Relaxed structures from a DFT study of the N vacancy at the threading screw (c-type) dislocation in AlN (P63mc)

They can include metastable forms and reference structures, such as a clean host or a free molecule. Learned potentials proposed many of the starting structures, and made any amorphous part.

The defect in the dipole's cell (Al336N335, charge +3), relaxed in r2SCAN:
671
Lattice="17.0646 -18.8737 2.4891 20.2065 18.8737 -2.4891 0 0 9.9566" pbc="T T T"
N 26.641 11.682 -1.425
N 17.35 11.709 -1.302
N 15.768 14.415 -1.252
N 20.447 11.701 -1.192
N 23.546 11.696 -1.236
N 18.881 14.418 -1.057
Al 14.227 9.892 -1.007
N 21.993 14.407 -1.032
Al 26.667 9.885 -0.887
Al 15.8 7.225 -0.824
Al 25.107 7.199 -0.771
Al 17.343 9.896 -0.754
Al 15.772 12.571 -0.789
N 20.426 17.109 -0.759
Al 18.896 7.196 -0.653
Al 20.45 9.89 -0.651
Al 23.557 9.891 -0.698
Al 25.117 12.58 -0.677
Al 17.345 4.506 -0.568
Al 23.554 4.499 -0.555
Al 22.002 7.193 -0.637
Al 18.894 12.586 -0.595
Al 22.006 12.584 -0.564
Al 20.446 4.501 -0.486
Al 17.323 15.268 -0.44
Al 20.449 15.274 -0.357
N 34.363 1.803 -0.216
N 4.915 4.509 -0.105
Al 1.808 0.883 0.11
Al 4.902 0.884 0.096
N 7.982 4.62 0.094
Al 14.116 -0.923 0.185
Al 7.944 0.93 0.247
Al 35.977 0.879 0.179
N 31.221 1.821 0.218
N 9.337 2.078 0.17
N 32.858 4.513 0.225
Al 26.488 -0.888 0.255
Al 32.875 0.866 0.389
N 9.601 7.216 0.401
Al 15.765 -3.579 0.481
Al 25.054 -3.602 0.516
Al 6.459 3.598 0.481
N 11.163 4.511 0.583
N 11.159 9.909 0.551
N 29.753 -4.481 0.72
Al 29.507 -1.403 0.665
Al 11.069 1.5 0.668
N 29.738 4.499 0.655
Al 12.664 -3.527 0.813
Al 7.982 6.352 0.806
N 12.712 7.216 0.761
Al 26.589 -6.354 0.894
Al 9.453 3.774 0.878
N 28.191 7.185 0.856
N 14.256 9.919 0.894
N 7.975 -4.485 1.05
Al 28.04 -3.785 0.957
N 28.177 1.826 1.018
N 12.879 1.964 1.029
Al 31.37 3.648 0.962
N 26.633 9.873 1.013
N 26.623 4.498 1.087
N 14.286 4.559 1.089
N 15.818 7.221 1.077
N 25.085 7.186 1.128
N 17.356 9.916 1.145
N 15.795 12.631 1.106
Al 11.13 -6.282 1.169
N 9.562 -1.732 1.217
Al 11.12 6.306 1.165
N 18.902 7.19 1.247
N 20.448 9.899 1.25
N 23.541 9.895 1.203
N 25.087 12.594 1.225
Al 9.573 -8.985 1.308
Al 29.725 -6.3 1.302
N 4.894 -4.475 1.349
N 17.35 4.478 1.332
N 23.547 4.469 1.346
Al 29.784 6.305 1.264
N 21.997 7.183 1.265
Al 12.673 8.999 1.327
N 18.898 12.615 1.303
N 21.993 12.604 1.336
N 31.173 -1.778 1.351
Al 29.841 1.308 1.395
N 20.447 4.474 1.416
Al 8.016 -6.296 1.543
Al 9.564 -3.613 1.503
N 6.423 -1.774 1.528
N 25.11 1.757 1.525
Al 28.206 3.662 1.506
Al 28.222 8.987 1.451
Al 14.219 11.691 1.504
N 17.336 15.321 1.451
N 20.439 15.307 1.541
N 15.776 1.75 1.566
Al 12.707 3.683 1.551
Al 14.238 6.345 1.573
Al 26.66 6.312 1.613
Al 15.786 9.009 1.631
Al 31.235 -3.633 1.726
N 3.338 -1.769 1.682
N 34.338 -1.747 1.713
N 18.889 1.769 1.651
N 22.002 1.768 1.652
Al 25.104 8.985 1.704
Al 26.652 11.653 1.657
Al 17.334 6.298 1.807
Al 23.551 6.292 1.836
Al 18.892 8.991 1.802
Al 22 8.988 1.827
Al 17.338 11.691 1.773
Al 23.555 11.683 1.842
Al 15.769 14.381 1.814
Al 6.467 -3.608 1.915
Al 15.774 3.606 1.904
Al 25.103 3.607 1.914
Al 20.443 6.293 1.899
Al 20.447 11.685 1.884
N 17.307 -0.931 1.975
N 20.434 -0.923 1.961
N 23.545 -0.926 1.986
N 1.79 0.923 2.011
N 4.897 0.931 2.002
Al 18.89 14.378 2.019
Al 22.003 14.377 2.045
Al 3.357 -3.6 2.086
N 14.096 -0.977 2.105
N 26.609 -0.919 2.132
N 7.946 0.944 2.113
N 35.943 0.927 2.075
Al 18.883 3.601 2.059
Al 21.992 3.601 2.064
N 18.875 -3.611 2.245
Al 7.879 -0.883 2.221
Al 10.663 -0.707 2.203
Al 14.14 0.945 2.174
Al 26.609 0.925 2.204
N 18.867 -14.378 2.341
N 21.994 -3.607 2.264
Al 4.893 -0.91 2.343
Al 17.318 0.909 2.32
Al 20.432 0.911 2.347
Al 23.539 0.915 2.328
N 32.816 0.931 2.266
Al 20.446 17.067 2.311
N 15.749 -14.38 2.444
N 20.433 -6.293 2.43
N 15.753 -3.619 2.376
N 25.111 -3.601 2.422
Al 1.798 -0.91 2.399
Al 32.768 -0.931 2.411
Al 35.947 -0.91 2.428
N 10.981 1.008 2.436
N 6.474 3.625 2.387
N 17.316 -11.69 2.517
N 20.428 -11.678 2.485
N 18.875 -8.989 2.515
N 21.984 -8.973 2.549
N 17.319 -6.3 2.482
N 23.551 -6.293 2.531
N 23.525 -11.641 2.604
N 15.767 -9.004 2.627
Al 18.867 -1.781 2.648
N 14.205 -11.679 2.695
N 25.104 -8.984 2.735
N 14.207 -6.341 2.681
N 12.634 -3.682 2.719
Al 15.74 -1.768 2.713
Al 21.973 -1.78 2.663
Al 3.357 1.783 2.686
N 9.556 3.705 2.738
N 8.028 6.335 2.706
N 26.654 -6.304 2.796
N 28.188 -3.65 2.812
Al 25.042 -1.77 2.788
Al 6.437 1.788 2.776
N 31.31 3.588 2.849
Al 17.332 -15.293 2.896
Al 20.429 -15.294 2.863
N 12.644 -8.996 2.879
Al 20.425 -4.477 2.9
Al 34.423 1.769 2.856
Al 18.883 -12.594 3.037
N 11.088 -11.685 2.994
Al 17.325 -4.478 2.954
Al 23.524 -4.481 2.99
Al 9.494 1.858 3.044
Al 4.913 4.488 2.97
Al 14.24 -15.291 3.078
Al 15.785 -12.59 3.143
Al 21.975 -12.585 3.08
Al 17.336 -9.895 3.142
Al 20.429 -9.885 3.105
Al 18.88 -7.183 3.062
Al 21.973 -7.176 3.092
N 11.082 -6.305 3.071
Al 27.937 -1.885 3.133
N 11.162 6.288 3.066
Al 23.515 -9.868 3.222
N 9.535 -8.995 3.207
Al 15.79 -7.202 3.185
N 29.776 -6.24 3.205
Al 14.24 -4.537 3.164
N 29.758 0.883 3.154
Al 7.98 4.527 3.225
N 29.747 6.266 3.166
N 12.712 8.987 3.226
Al 14.235 -9.883 3.323
Al 25.066 -7.196 3.28
Al 26.583 -4.522 3.294
Al 12.721 -1.958 3.305
Al 32.912 4.505 3.285
Al 12.69 -12.563 3.392
N 7.954 -6.332 3.444
N 9.418 -3.724 3.373
Al 31.384 1.79 3.352
N 12.675 3.53 3.449
N 28.179 3.572 3.394
N 28.195 8.97 3.352
N 14.261 11.696 3.401
Al 26.634 -9.875 3.477
Al 12.679 -7.197 3.468
N 14.253 6.281 3.467
N 26.639 6.273 3.511
Al 9.568 7.196 3.471
N 15.807 8.99 3.529
Al 11.126 -9.886 3.616
Al 28.183 -7.185 3.602
N 31.293 -3.475 3.62
N 25.089 8.975 3.604
Al 11.124 9.89 3.632
N 26.634 11.662 3.559
Al 11.098 -4.511 3.656
Al 11.078 4.5 3.681
Al 29.784 4.488 3.728
N 17.351 6.274 3.706
N 23.544 6.266 3.737
N 18.903 8.983 3.702
N 21.998 8.981 3.728
N 17.358 11.695 3.669
N 23.547 11.693 3.743
N 15.812 14.407 3.7
Al 9.566 -7.205 3.827
Al 29.702 -4.488 3.838
N 6.421 -3.577 3.824
N 10.958 -1.373 3.793
N 15.792 3.566 3.794
N 25.092 3.553 3.813
N 20.449 6.274 3.798
N 20.451 11.695 3.785
Al 12.665 7.192 3.85
Al 28.222 7.19 3.931
N 18.901 14.404 3.92
N 22.003 14.404 3.946
N 3.331 -3.572 3.986
N 18.893 3.573 3.956
N 21.995 3.569 3.962
Al 14.225 9.885 3.973
N 7.896 -0.867 4.068
N 14.134 0.867 4.089
N 26.642 0.858 4.064
Al 28.22 1.803 4.066
Al 14.202 4.488 4.143
Al 26.663 9.872 4.096
Al 7.965 -4.593 4.166
Al 9.283 -2.054 4.199
N 4.871 -0.877 4.242
N 17.319 0.877 4.213
N 20.445 0.881 4.245
N 23.562 0.877 4.223
Al 12.466 1.764 4.244
Al 26.654 4.509 4.165
Al 15.778 7.192 4.154
Al 25.104 7.194 4.207
Al 17.34 9.882 4.221
Al 15.788 12.566 4.177
N 20.459 17.106 4.213
N 1.778 -0.879 4.297
N 32.761 -0.863 4.305
N 35.931 -0.873 4.322
Al 18.887 7.188 4.323
Al 21.999 7.19 4.342
Al 20.449 9.884 4.327
Al 23.557 9.888 4.28
Al 25.118 12.58 4.301
Al 4.9 -4.503 4.427
Al 17.317 4.493 4.407
Al 23.552 4.494 4.424
Al 18.9 12.575 4.382
Al 22.009 12.582 4.414
N 18.906 -1.809 4.547
Al 20.437 4.496 4.492
Al 17.354 15.255 4.53
Al 31.241 -1.854 4.61
N 15.811 -1.825 4.609
N 22.033 -1.804 4.563
N 3.366 1.808 4.587
Al 15.713 1.802 4.585
Al 25.128 1.805 4.625
Al 20.464 15.27 4.618
Al 6.429 -1.808 4.666
N 25.195 -1.794 4.686
Al 34.382 -1.81 4.75
N 6.51 1.81 4.677
Al 18.87 1.806 4.72
Al 21.996 1.806 4.728
N 17.313 -15.267 4.795
N 20.426 -15.263 4.764
N 20.453 -4.494 4.801
Al 3.345 -1.808 4.766
N 34.381 1.807 4.761
N 18.877 -12.58 4.938
N 17.336 -4.507 4.854
N 23.586 -4.489 4.892
N 28.419 -1.777 4.898
N 9.691 1.862 4.9
N 4.936 4.499 4.873
N 14.203 -15.275 4.972
N 15.761 -12.583 5.043
N 21.989 -12.567 4.981
N 17.329 -9.899 5.042
N 20.439 -9.881 5.006
N 18.888 -7.193 4.963
N 22.004 -7.18 4.993
Al 17.352 -0.883 5.046
Al 20.451 -0.882 5.037
N 23.549 -9.866 5.12
N 15.788 -7.232 5.084
N 14.267 -4.617 5.06
N 12.912 -2.075 5.138
Al 23.572 -0.872 5.073
Al 1.817 0.884 5.088
Al 4.933 0.881 5.085
N 8.057 4.52 5.116
Al 17.321 -17.092 5.209
N 14.208 -9.891 5.222
N 25.123 -7.184 5.176
N 26.721 -4.481 5.181
Al 14.308 -0.928 5.211
Al 26.776 -0.887 5.193
Al 8.126 0.925 5.178
Al 35.981 0.881 5.156
N 31.35 1.948 5.211
N 32.895 4.56 5.181
N 12.652 -12.576 5.285
Al 18.891 -3.578 5.324
Al 21.997 -3.577 5.34
Al 18.884 -14.392 5.42
N 26.674 -9.876 5.375
N 12.648 -7.213 5.371
Al 15.792 -3.595 5.442
Al 32.893 0.898 5.376
N 9.613 7.201 5.369
Al 15.789 -14.391 5.522
N 11.092 -9.903 5.516
N 28.244 -7.182 5.497
Al 20.435 -6.275 5.508
Al 25.105 -3.577 5.512
Al 6.481 3.581 5.475
N 11.159 9.893 5.53
Al 17.339 -11.694 5.596
Al 20.431 -11.685 5.563
Al 18.885 -8.984 5.592
Al 21.978 -8.974 5.63
Al 17.34 -6.286 5.556
Al 23.538 -6.278 5.613
N 11.086 -4.507 5.555
Al 11.182 -1.496 5.643
N 11.181 4.505 5.574
N 29.744 4.478 5.645
Al 23.517 -11.667 5.691
Al 15.797 -9.003 5.708
N 9.536 -7.209 5.728
N 29.817 -4.468 5.723
N 12.708 7.198 5.747
Al 14.241 -11.68 5.771
Al 25.083 -8.984 5.813
Al 14.267 -6.348 5.774
Al 12.798 -3.771 5.846
Al 9.582 3.53 5.799
Al 8.02 6.295 5.776
N 28.191 7.191 5.832
Al 26.644 -6.289 5.87
Al 28.214 -3.503 5.896
Al 31.44 3.742 5.949
N 14.259 9.896 5.872
Al 12.68 -8.995 5.958
N 9.37 -1.96 6.011
N 28.089 1.917 5.952
N 14.272 4.49 6.026
N 15.812 7.196 6.05
N 26.644 9.893 5.995
Al 11.13 -11.685 6.075
Al 11.128 -6.302 6.135
N 7.962 -4.554 6.071
Al 29.821 1.642 6.115
N 26.596 4.534 6.066
N 25.081 7.202 6.107
N 17.364 9.889 6.121
N 15.832 12.565 6.076
N 12.687 1.737 6.187
Al 11.116 6.284 6.155
Al 29.782 6.312 6.239
N 18.904 7.183 6.224
N 21.998 7.183 6.243
N 20.453 9.895 6.228
N 23.544 9.902 6.181
N 25.1 12.605 6.201
Al 9.574 -8.995 6.284
Al 29.734 -6.285 6.292
N 4.896 -4.472 6.327
N 17.349 4.479 6.31
N 23.548 4.467 6.326
Al 12.674 8.984 6.305
N 18.909 12.602 6.283
N 22.001 12.605 6.314
N 20.45 4.473 6.393
Al 28.227 8.997 6.429
N 17.363 15.299 6.435
Al 8.01 -6.341 6.546
Al 9.542 -3.679 6.53
N 31.342 -1.728 6.461
N 25.128 1.74 6.53
N 15.822 1.777 6.489
Al 12.683 3.617 6.479
Al 28.154 3.7 6.497
Al 14.231 6.298 6.527
Al 14.232 11.666 6.473
N 20.457 15.304 6.518
N 6.473 -1.746 6.561
N 18.904 1.771 6.622
N 22.013 1.765 6.63
Al 26.651 6.334 6.594
Al 15.786 8.988 6.603
Al 26.676 11.687 6.635
Al 31.305 -3.647 6.708
N 3.36 -1.766 6.667
N 34.44 -1.767 6.651
Al 25.109 9.001 6.683
Al 17.336 6.295 6.785
Al 23.554 6.294 6.812
Al 18.899 8.981 6.78
Al 22.006 8.989 6.805
Al 17.357 11.658 6.752
Al 23.566 11.69 6.819
Al 15.833 14.286 6.801
Al 6.475 -3.604 6.894
N 20.461 -0.925 6.938
Al 15.779 3.609 6.881
Al 25.102 3.603 6.894
Al 20.446 6.291 6.876
Al 20.458 11.68 6.862
N 17.352 -0.93 6.952
N 23.59 -0.934 6.968
N 1.808 0.923 6.988
N 4.938 0.932 6.98
Al 18.887 3.601 7.032
Al 21.995 3.599 7.04
Al 18.915 14.366 6.997
Al 22.02 14.377 7.023
N 17.302 -17.067 7.11
Al 3.365 -3.599 7.068
N 26.808 -1.021 7.098
N 14.305 -0.94 7.076
N 35.96 0.924 7.058
N 8.149 0.979 7.098
N 18.891 -3.612 7.224
N 22.007 -3.613 7.239
Al 8.111 -0.944 7.165
Al 11.577 0.72 7.172
Al 14.364 0.887 7.185
Al 26.66 0.888 7.152
N 18.877 -14.379 7.32
N 15.776 -3.623 7.348
Al 4.933 -0.908 7.325
Al 17.353 0.911 7.293
Al 20.445 0.91 7.323
Al 23.549 0.909 7.305
N 32.856 0.93 7.26
Al 20.479 17.061 7.297
N 15.763 -14.374 7.422
N 20.44 -6.297 7.408
N 25.123 -3.625 7.404
N 11.272 -0.997 7.405
Al 1.823 -0.91 7.378
Al 33.007 -0.913 7.401
Al 36.007 -0.915 7.407
Al 30.254 -0.633 7.368
N 6.494 3.62 7.371
N 17.323 -11.688 7.496
N 20.437 -11.684 7.464
N 18.88 -8.992 7.493
N 21.992 -8.985 7.529
N 17.328 -6.304 7.457
N 23.555 -6.3 7.511
N 23.548 -11.673 7.587
N 15.773 -8.999 7.607
Al 18.893 -1.782 7.629
Al 21.994 -1.786 7.636
N 14.217 -11.664 7.67
N 25.107 -8.997 7.709
N 14.223 -6.33 7.674
N 12.693 -3.7 7.705
Al 15.812 -1.786 7.735
Al 25.106 -1.789 7.725
Al 3.38 1.783 7.66
Al 6.507 1.769 7.711
N 9.611 3.685 7.705
N 8.039 6.341 7.668
Al 20.441 -15.295 7.841
N 26.663 -6.33 7.758
N 28.23 -3.664 7.804
N 29.838 1.064 7.802
Al 34.455 1.789 7.843
N 31.34 3.644 7.837
Al 17.34 -15.293 7.874
N 12.645 -8.991 7.857
Al 17.338 -4.485 7.929
Al 20.434 -4.481 7.878
Al 14.253 -15.279 8.044
Al 18.888 -12.595 8.016
N 11.09 -11.682 7.976
Al 18.885 -7.186 8.041
N 11.087 -6.282 8.036
Al 23.529 -4.487 7.973
Al 12.756 -1.852 8.009
Al 4.923 4.479 7.951
Al 15.791 -12.584 8.12
Al 21.985 -12.595 8.062
Al 17.34 -9.894 8.122
Al 20.433 -9.89 8.084
Al 21.978 -7.185 8.07
N 11.165 6.307 8.057
N 29.746 6.28 8.136
Al 23.525 -9.889 8.197
N 9.538 -8.98 8.185
Al 15.799 -7.199 8.172
Al 25.071 -7.208 8.247
N 29.779 -6.286 8.191
Al 14.269 -4.522 8.191
Al 26.61 -4.544 8.223
Al 8.007 4.538 8.154
N 12.713 8.998 8.204
Al 14.24 -9.873 8.302
Al 28.099 -1.948 8.333
Al 31.424 1.864 8.29
Al 9.524 1.961 8.292
N 12.826 3.728 8.349
Al 32.935 4.53 8.29
N 28.195 8.977 8.329
Al 12.709 -12.536 8.369
Al 12.682 -7.189 8.441
N 7.995 -6.275 8.441
N 9.573 -3.524 8.428
N 28.186 3.57 8.39
N 14.292 6.337 8.428
N 14.256 11.699 8.374
Al 26.634 -9.892 8.452
N 26.642 6.279 8.493
Al 9.568 7.197 8.455
N 15.816 9.01 8.504
Al 11.127 -9.878 8.596
Al 28.18 -7.203 8.582
N 31.419 -3.693 8.567
Al 11.149 4.513 8.639
N 25.092 8.982 8.582
Al 11.119 9.882 8.609
Al 11.172 -4.495 8.653
Al 29.79 4.514 8.714
N 17.362 6.286 8.687
N 23.548 6.27 8.713
N 18.905 8.991 8.682
N 21.999 8.985 8.706
Al 9.584 -7.187 8.818
Al 29.745 -4.528 8.788
N 6.455 -3.562 8.785
N 11.286 1.377 8.77
N 15.822 3.58 8.79
N 25.097 3.559 8.79
N 20.453 6.278 8.777
Al 12.68 7.207 8.816
N 29.868 -1.369 8.88
N 18.909 3.575 8.932
N 22.001 3.572 8.939
Al 28.223 7.199 8.913
N 3.352 -3.571 8.967
N 26.666 0.829 9.037
N 14.345 0.869 9.033
Al 8.048 -4.484 9.124
N 8.118 -0.865 9.08
Al 28.247 1.829 9.091
Al 14.281 4.595 9.142
Al 9.79 -1.761 9.232
N 4.93 -0.875 9.218
N 17.369 0.878 9.192
N 20.455 0.88 9.222
N 23.557 0.876 9.2
Al 12.962 2.057 9.172
Al 26.656 4.516 9.151
N 1.807 -0.881 9.277
N 32.916 -0.896 9.273
N 35.974 -0.882 9.308
Al 4.932 -4.491 9.402
Al 31.52 -2.047 9.415
N 18.868 -1.809 9.53
N 21.977 -1.813 9.534
Al 6.539 -1.8 9.58
N 15.73 -1.81 9.637
N 25.051 -1.828 9.617
N 3.346 1.81 9.559
N 6.438 1.827 9.607
Al 15.816 1.809 9.626
Al 25.124 1.813 9.581
N 20.435 -15.263 9.74
Al 3.385 -1.806 9.737
Al 18.897 1.81 9.706
Al 21.998 1.812 9.707
N 17.319 -15.266 9.773
N 17.308 -4.5 9.832
N 20.429 -4.498 9.779
Al 34.459 -1.835 9.775
N 14.208 -15.264 9.943
N 18.877 -12.579 9.916
N 18.874 -7.191 9.942
N 23.539 -4.507 9.872
N 12.548 -1.86 9.865
N 15.763 -12.577 10.021
N 21.99 -12.575 9.961
N 17.321 -9.89 10.022
N 20.432 -9.884 9.984
N 21.986 -7.189 9.97
Al 17.308 -0.88 10.036
Al 20.416 -0.882 10.017
Al 23.494 -0.878 10.038
N 23.538 -9.879 10.094
N 15.763 -7.201 10.069
N 25.086 -7.225 10.147
N 26.599 -4.61 10.118
N 14.187 -4.518 10.082
Al 17.338 -17.089 10.187
N 14.206 -9.881 10.201
N 27.884 -2.065 10.199
N 12.661 -12.563 10.267
N 12.634 -7.2 10.339
Al 18.869 -3.578 10.302
Al 21.967 -3.581 10.32
Al 18.89 -14.392 10.397
N 26.667 -9.88 10.354
Al 15.795 -14.385 10.499
Al 20.432 -11.688 10.541
N 11.091 -9.893 10.494
N 28.22 -7.194 10.484
Al 17.327 -6.278 10.539
Al 20.423 -6.277 10.486
N 11.064 -4.503 10.547
Al 17.339 -11.688 10.574
Al 18.88 -8.982 10.571
Al 21.972 -8.979 10.605
Al 23.518 -6.292 10.586
Al 23.519 -11.674 10.66
Al 15.787 -8.984 10.687
N 9.539 -7.196 10.715
Al 14.227 -6.293 10.746
Al 14.247 -11.668 10.754
Al 25.068 -9.005 10.79
Al 12.678 -8.981 10.935
Al 11.131 -11.674 11.052
N 17.295 -17.067 12.087
